Relaxed structures: amorphous Ge35As24Se41

A learned potential made each cell by melting and quenching, and set its density. DFT then relaxed only the atoms.

A cell of the glass (As20Ge29Se34), relaxed in r2SCAN-D3:
83
Lattice="13.1835 0 0 0 13.1835 0 0 0 13.1835" pbc="T T T"
Se 8.085 10.827 0.267
Ge 9.922 12.485 0.503
Ge 8.716 3.694 0.572
Se 11.606 9.361 0.789
Se 3.516 6.019 0.916
Se 8.316 1.258 0.983
Ge 9.219 8.891 1.056
Se 3.752 0.054 1.394
Se 2.381 9.838 1.38
Se 1.472 3.472 1.996
Ge 5.656 5.387 1.957
Se 12.332 0.63 2.317
Ge 2.812 7.73 2.362
Ge 3.159 1.974 2.644
As 5.299 11.869 2.89
Se 5.347 2.929 2.954
As 8.898 4.628 2.988
Se 11.092 5.554 2.968
Ge 12.385 8.892 2.972
Se 8.432 8.387 3.252
Se 0.76 7.163 3.482
Ge 3.378 10.436 3.526
Ge 0.1 2.375 3.706
As 9.669 2.476 3.832
Se 9.117 12.044 3.822
Se 4.463 8.289 3.941
Ge 10.546 7.693 4.008
Ge 11.373 12.782 4.208
As 12.833 10.824 4.43
Se 2.086 1.057 4.565
Se 5.497 12.475 5.215
Ge 5.486 3.095 5.393
Se 2.341 4.416 5.411
As 7.929 2.296 5.531
Ge 11.559 3.182 5.479
Ge 1.93 11.257 5.472
Ge 7.87 12.984 5.645
Se 5.808 5.444 5.729
Se 11.781 0.785 6.207
As 8.18 5.687 6.205
Se 10.532 8.207 6.323
Ge 3.219 2.353 6.532
As 12.191 9.97 6.633
As 1.342 9.106 6.689
Se 5.65 8.357 7.168
As 2.234 5.921 7.315
Se 13.028 6.225 7.434
As 8.724 3.613 7.452
Se 8.879 11.918 7.47
Ge 7.276 6.955 8.268
Se 2.122 12.603 8.329
As 5.261 10.283 8.487
As 6.606 3.256 8.671
As 2.579 3.974 8.759
Ge 1.631 10.255 8.842
As 0.325 3.085 9.189
Se 8.685 8.742 9.286
Ge 12.688 5.359 9.619
Ge 12.33 12.555 9.721
Ge 8.022 12.268 9.753
As 10.226 5.476 10.043
As 9.998 1.857 10.126
As 3.581 9.421 10.112
As 7.563 1.597 10.245
Ge 7.07 5.283 10.194
Se 12.845 10.204 10.188
Ge 6.852 10.025 10.491
Se 3.935 1.823 10.559
Ge 2.646 13.004 10.582
Se 4.907 6.398 10.738
Ge 2.909 5.172 10.827
As 10.142 12.781 11.084
Se 0.944 6.531 11.155
Ge 10.204 7.758 11.177
Ge 0.685 2.62 11.577
Se 3.956 11.315 11.56
Ge 10.223 3.711 11.74
Se 0.607 0.193 11.865
As 2.981 3.172 12.355
Ge 6.314 1.379 12.643
Se 8.566 7.053 12.917
Se 12.227 3.517 13.032
Se 6.384 3.98 12.998

A cell of the glass (As20Ge29Se34), relaxed in r2SCAN-D3:
83
Lattice="13.1835 0 0 0 13.1835 0 0 0 13.1835" pbc="T T T"
Se 7.025 3.005 0.116
As 5.729 7.054 0.071
Ge 2.542 11.678 0.238
Se 13.177 2.072 0.338
Se 3.552 3.235 0.37
Ge 8.235 0.948 0.625
Se 12.337 8.782 0.638
Ge 12.005 13.165 0.599
As 5.373 9.372 0.866
Se 2.985 9.456 0.999
Se 9.979 5.86 1.246
As 6.578 12.441 1.241
Ge 2.006 1.783 1.503
Se 0.694 5.363 1.649
Ge 12.059 6.797 1.961
Ge 5.397 2.582 2.092
Se 2.758 12.875 2.245
As 8.093 10.921 2.433
Se 9.203 1.694 2.671
Se 11.902 12.202 2.79
Se 5.454 4.841 3.005
As 12.933 3.747 3.154
Ge 9.62 12.648 3.428
Se 1.93 2.848 3.619
As 6.161 8.219 3.946
Se 3.805 8.198 4.288
As 6.378 10.676 4.282
As 11.718 7.091 4.38
Se 1.187 10.765 4.884
Se 9.029 4.514 5.137
As 1.962 5.918 5.16
Ge 5.58 4.573 5.342
As 12.832 5.086 5.269
Se 7.286 1.009 5.582
Ge 13.084 8.843 5.573
Se 3.827 0.326 5.864
Ge 9.165 12.553 5.906
Ge 6.563 6.787 5.979
Se 0.245 1.439 6.352
Se 10.947 9.549 6.434
As 7.71 10.591 6.373
As 7.473 3.32 6.474
Ge 9.044 6.67 6.474
As 3.431 9.005 6.518
As 3.286 4.398 6.644
Ge 0.201 12.164 6.622
Ge 2.549 2.012 6.836
As 1.454 7.513 7.006
Ge 11.09 11.753 7.395
Ge 5.635 0.778 7.522
Ge 11.115 4.467 7.622
Se 4.911 7.28 7.665
Se 10.306 2.007 7.776
As 5.866 11.45 7.786
Se 1.2 11.419 8.64
Se 9.532 6.066 8.909
Ge 12.622 1.639 9.033
Se 2.711 1.988 9.222
Ge 2.471 4.509 9.217
Se 12.869 4.06 9.354
Ge 6.03 8.843 9.366
Ge 8.91 2.555 9.76
Se 9.12 10.234 9.916
Ge 12.208 11.464 9.86
Ge 7.096 11.517 9.963
Se 12.259 8.772 10.053
Se 4.938 4.876 10.43
Se 3.81 8.886 10.389
Se 7.473 0.637 10.497
Ge 8.43 5.256 11.048
Se 10.752 2.165 11.449
As 7.27 7.521 11.382
Ge 5.052 2.463 11.574
Ge 3.95 6.799 11.558
Se 4 12.414 11.701
Ge 1.081 8.712 11.81
Se 1.659 6.272 11.867
Ge 10.902 8.052 11.914
As 10.735 5.623 12.145
As 8.767 9.365 12.122
As 9.953 0.071 12.244
Ge 5.98 11.164 12.33
Se 0.347 11.774 12.454

A cell of the glass (As20Ge29Se34), relaxed in r2SCAN-D3:
83
Lattice="13.1835 0 0 0 13.1835 0 0 0 13.1835" pbc="T T T"
Se 1.392 5.132 0.253
Ge 9.178 7.752 0.478
Ge 8.285 12.278 0.605
Ge 3.959 1.411 0.713
As 4.277 9.665 0.892
Se 10.967 0.947 1.159
Se 1.612 11.167 1.178
Ge 10.897 3.226 1.421
Se 6.431 10.753 1.802
Ge 7.337 2.21 1.877
Se 11.289 10.879 1.869
Ge 0.296 0.246 1.962
Se 5.202 3.237 2.034
Se 2.025 2.242 2.141
Se 8.674 4.234 2.103
Ge 12.135 8.696 2.052
Ge 4.22 6.939 2.249
Se 10.235 7.39 2.578
Se 12.307 4.059 3.112
Se 6.359 7.409 3.215
Se 0.785 8.075 3.466
Se 8.221 0.835 3.601
Ge 3.627 2.627 4.054
As 4.543 12.383 4.084
Se 3.234 5.231 4.294
As 12.377 13.051 4.282
Ge 12.361 2.242 4.669
Ge 5.79 9.065 4.936
As 3.638 10.331 5.014
Se 6.857 3.868 5.503
As 7.557 10.717 5.475
Ge 6.999 1.488 5.602
Ge 13.008 7.701 5.601
As 1.254 13.112 5.706
Se 11.771 5.736 5.902
As 1.214 2.403 5.995
Ge 4.906 5.2 6.006
Se 8.509 6.806 6.01
As 5.024 0.15 6.225
As 11.649 9.587 6.353
Se 10.765 2.89 6.509
Ge 9.166 9.047 6.461
Ge 6.228 7.259 6.587
Se 1.776 7.701 7.079
Ge 8.995 1.279 7.18
Se 10.035 12.334 7.269
As 4.227 10.212 7.444
As 6.308 11.587 7.465
As 0.552 12.022 7.829
Ge 12.856 2.584 7.903
Se 3.801 4.219 7.901
Ge 11.441 6.217 8.261
Ge 1.931 5.659 8.367
As 11.722 8.716 8.669
Se 9.383 9.248 8.869
Ge 2.771 11.703 8.865
Se 6.052 7.614 8.963
Se 9.422 5.237 9.194
Ge 12.649 0.502 9.295
As 13.071 4.628 9.301
Se 4.077 0.322 9.619
Se 8.947 1.609 9.553
As 10.31 12.784 9.636
Ge 2.287 2.011 9.92
As 7.993 6.894 10.258
Se 2.682 6.761 10.442
Se 2.242 10.337 10.755
Se 0.564 0.961 11.349
As 6.996 4.884 11.511
Se 3.961 2.861 11.633
Ge 0.268 6.369 11.642
Se 7.873 11.073 11.658
Se 10.726 8.4 11.945
Ge 3.335 5.114 12.134
As 5.274 8.344 12.161
Se 11.034 4.483 12.581
Ge 3.365 11.629 12.586
As 12.913 8.58 12.918
Ge 12.733 11.149 12.912
Se 7.292 1.241 12.954
Ge 8.83 5.363 13.084
As 5.424 6.038 13.116
Ge 7.283 9.348 13.172

A cell of the glass (As20Ge29Se34), relaxed in r2SCAN-D3:
83
Lattice="13.1835 0 0 0 13.1835 0 0 0 13.1835" pbc="T T T"
Ge 1.756 5.677 0.148
As 1.718 10.101 0.179
Se 12.85 6.838 0.282
Se 1.42 3.306 0.388
As 2.554 12.464 0.392
As 11.374 1.966 0.645
As 4.917 9.337 0.73
Ge 9.785 0.209 1.26
Se 5.285 5.952 1.349
As 4.755 11.773 1.391
As 11.585 10.133 1.497
As 12.93 0.361 1.783
Se 8.551 7.516 1.887
Se 7.771 1.125 2.089
Se 10.654 3.631 2.22
Ge 3.008 5.884 2.285
As 5.934 3.783 2.364
Ge 6.69 8.9 2.386
As 0.658 10.015 2.383
As 11.164 12.138 2.833
Se 7.571 11.076 2.872
Ge 10.34 8.663 3.007
Se 2.874 1.656 3.119
As 3.078 8.065 3.444
Ge 8.917 2.661 3.503
Se 11.684 6.684 3.484
Ge 3.764 3.877 3.567
Se 3.663 11.281 3.571
Ge 0.335 1.926 3.777
Se 7.421 4.423 4.104
As 5.469 7.759 4.21
Se 5.835 1.228 4.839
Ge 5.143 9.947 5.128
Ge 3.558 0.288 5.165
Ge 9.479 9.474 5.205
Se 0.395 13.084 5.185
Ge 7.419 10.856 5.281
Se 10.171 1.864 5.432
Se 3.799 4.564 5.814
Ge 11.974 7.084 5.783
As 2.432 7.636 5.884
Ge 1.663 3.39 6.106
Se 0.353 8.862 6.063
Se 11.054 10.992 6.165
As 9.548 7.348 6.33
Ge 6.924 13.06 6.354
Se 12.847 5.02 6.719
Se 3.563 9.604 6.832
Ge 8.782 1.134 7.245
Ge 0.813 0.485 7.445
As 2.714 1.922 7.942
Se 5.494 12.756 8.24
Se 9.795 4.608 8.329
Se 7.082 9.467 8.321
Se 1.067 11.466 8.289
Ge 9.322 8.57 8.429
Se 12.09 1.557 8.451
As 10.935 10.54 8.524
Ge 1.02 5.971 8.747
As 9.368 12.416 8.832
Ge 8.281 2.916 8.992
Se 6.531 6.218 9.021
As 5.966 3.912 9.332
Se 12.514 7.692 9.473
Ge 7.136 11.573 9.506
Ge 8.896 6.41 9.615
Se 12.781 4.367 10.207
As 2.963 2.002 10.417
Ge 0.924 12.108 10.542
Ge 12.503 0.762 10.676
Ge 10.085 0.257 10.929
Se 8.654 2.101 11.227
As 3.195 12.756 11.162
Ge 11.959 6.357 11.342
Ge 0.797 2.626 11.391
Se 2.872 6.451 11.443
Se 5.893 3.787 11.716
Ge 5.383 6.203 11.885
Se 9.639 6.207 11.864
Se 6.219 9.63 11.927
Se 13.008 10.55 11.916
Ge 6.615 12.029 11.956
Se 9.247 11.865 12.561

A cell of the glass (As20Ge29Se34), relaxed in r2SCAN-D3:
83
Lattice="13.1835 0 0 0 13.1835 0 0 0 13.1835" pbc="T T T"
Se 6.163 0.777 0.148
Se 10.028 5.781 0.339
Ge 11.578 10.795 0.335
Ge 2.088 11.046 0.518
Ge 3.779 3.486 0.579
Ge 12.88 5.326 0.862
Se 2.553 5.445 1.049
Se 1.757 8.758 0.987
As 5.683 11.738 0.961
Se 8.359 8.924 1.167
Se 12.221 2.3 1.565
As 9.871 2.561 1.73
Ge 6.949 4.268 1.953
Se 6.097 6.535 1.963
Se 11.795 9.942 2.514
Se 4.643 3.058 2.789
Se 2.634 11.695 2.767
As 10.023 0.255 2.997
Se 13.08 6.578 3.167
Ge 3.216 5.026 3.41
As 1.058 0.151 3.46
Ge 12.053 12.017 3.621
Se 7.979 12.419 3.754
As 4.94 6.773 4.026
Se 8.232 4.908 4.207
As 6.826 1.207 4.546
Ge 11.866 4.727 4.456
As 10.837 1.646 4.906
Ge 1.164 5.173 4.87
Se 8.096 8.911 5.044
Se 4.895 11.079 5.082
Ge 8.667 2.706 5.207
As 6.268 5.397 5.65
Se 11.543 11.203 5.812
As 1.539 12.654 5.837
Se 2.191 8.845 6.117
As 4.007 13.122 6.106
Se 11.446 6.321 6.318
Ge 6.789 10.421 6.353
Ge 2.751 6.517 6.47
Se 3.127 3.004 6.597
Ge 10.298 13.081 6.645
Ge 7.456 7.38 6.791
As 6.674 1.172 7.102
Ge 1.162 1.568 7.153
Ge 12.055 2.72 7.226
Se 8.283 2.99 7.516
Ge 8.048 12.28 7.463
Ge 0.433 8.591 7.691
Se 5.825 8.795 7.844
Ge 12.194 5.104 8.246
Se 10.143 9.773 8.442
Se 11.283 0.842 8.632
As 3.764 12.515 8.578
As 1.376 6.021 8.7
Ge 3.974 3.175 8.804
Ge 9.126 7.607 8.77
Se 5.623 4.948 8.88
Se 1.621 0.289 9.165
As 5.161 1.135 9.579
As 8.977 11.473 9.638
Se 1.309 9.901 9.657
As 11.033 6.544 9.834
As 2.22 4.21 10.23
Ge 1.667 7.769 10.554
As 7.095 10.221 10.684
Ge 4.275 5.428 10.773
As 7.719 7.876 10.789
Se 12.279 3.798 11.216
Ge 9.963 4.62 11.171
Se 4.019 7.716 11.167
Ge 4.264 0.54 11.875
Se 11.591 9.021 11.868
As 4.087 11.273 12.232
Ge 11.683 1.662 12.251
Se 5.554 4.001 12.276
Ge 9.464 7.853 12.563
Se 9.211 2.293 12.703
Ge 0.312 7.528 12.675
Se 0.196 12.194 12.817
Se 2.432 1.783 12.872
Ge 7.73 10.773 13.038
Se 9.707 12.207 13.087

A cell of the glass (As20Ge29Se34), relaxed in r2SCAN-D3:
83
Lattice="13.1835 0 0 0 13.1835 0 0 0 13.1835" pbc="T T T"
As 10.704 2.379 0.139
As 7.397 8.707 0.062
Ge 9.821 11.482 0.105
As 11.439 0.041 0.725
Ge 7.599 4.139 0.7
As 1.333 10.723 0.754
Se 1.237 4.011 1.166
Ge 7.259 0.971 1.284
Se 7.811 11.876 1.362
Se 5.078 4.534 1.515
Ge 12.007 3.938 1.667
As 10.435 5.77 1.835
Se 3.786 7.871 1.885
Se 8.951 2.432 2.231
Ge 7.424 7.98 2.467
Se 5.246 0.835 2.594
Ge 4.185 10.411 2.576
Se 1.224 0.337 2.974
As 11.741 7.583 2.973
Ge 5.467 6.455 3.102
Ge 1.293 2.654 3.222
Ge 11.916 0.079 3.372
Ge 5.094 3.047 3.452
Se 12.103 10.766 3.486
Ge 9.538 8.324 3.8
Se 6.425 9.878 3.782
Se 12.367 3.453 4.001
Se 3.052 3.347 4.664
Se 6.843 3.964 4.678
Se 2.931 10.42 4.666
As 10.213 10.45 4.966
As 4.025 6.768 5.247
Se 8.759 0.791 5.317
Se 9.297 6.57 5.435
As 11.72 6.844 5.471
Ge 4.724 9.116 5.472
Ge 6.103 5.754 6.339
Ge 11.068 1.063 6.365
Se 5.077 13.056 6.41
As 11.647 9.172 6.5
Se 1.951 7.508 6.773
Ge 7.398 13.027 6.871
As 10.838 3.468 7.219
Se 7.999 10.778 7.405
Se 0.015 3.227 7.657
Ge 5.745 9.976 7.658
Se 4.751 4.253 7.777
As 6.109 7.663 8.411
Se 8.222 4.914 8.593
Ge 10.313 8.329 8.58
As 2.196 6.213 8.746
Ge 4.874 0.086 8.815
Se 10.959 0.155 8.816
Se 7.156 1.174 8.974
As 3.063 1.835 9.043
Se 11.783 6.491 9.1
Ge 12.898 1.504 9.274
Se 1.53 13.164 9.306
As 10.067 3.682 9.561
Ge 6.143 3.82 9.651
Ge 8.214 7.192 9.651
Ge 4.032 7.564 9.721
As 0.556 7.784 9.698
As 5.322 11.059 9.902
Se 3.13 9.951 10.007
Ge 9.36 1.358 10.545
Ge 10.456 9.695 10.721
Se 12.692 10.72 10.743
Se 8.878 11.435 11.026
Se 3.394 2.766 11.204
Se 12.78 2.73 11.363
Se 4.506 6.46 11.766
As 8.095 6.498 12.146
Se 0.85 7.223 12.051
Se 4.307 12.539 12.252
Se 6.877 2.191 12.468
Ge 3.374 10.463 12.509
Ge 0.32 12.596 12.505
Ge 1.62 1.774 12.65
As 10.561 6.294 12.56
Ge 13.038 9.279 12.7
Ge 4.895 8.455 13.023
As 10.632 8.849 13.156
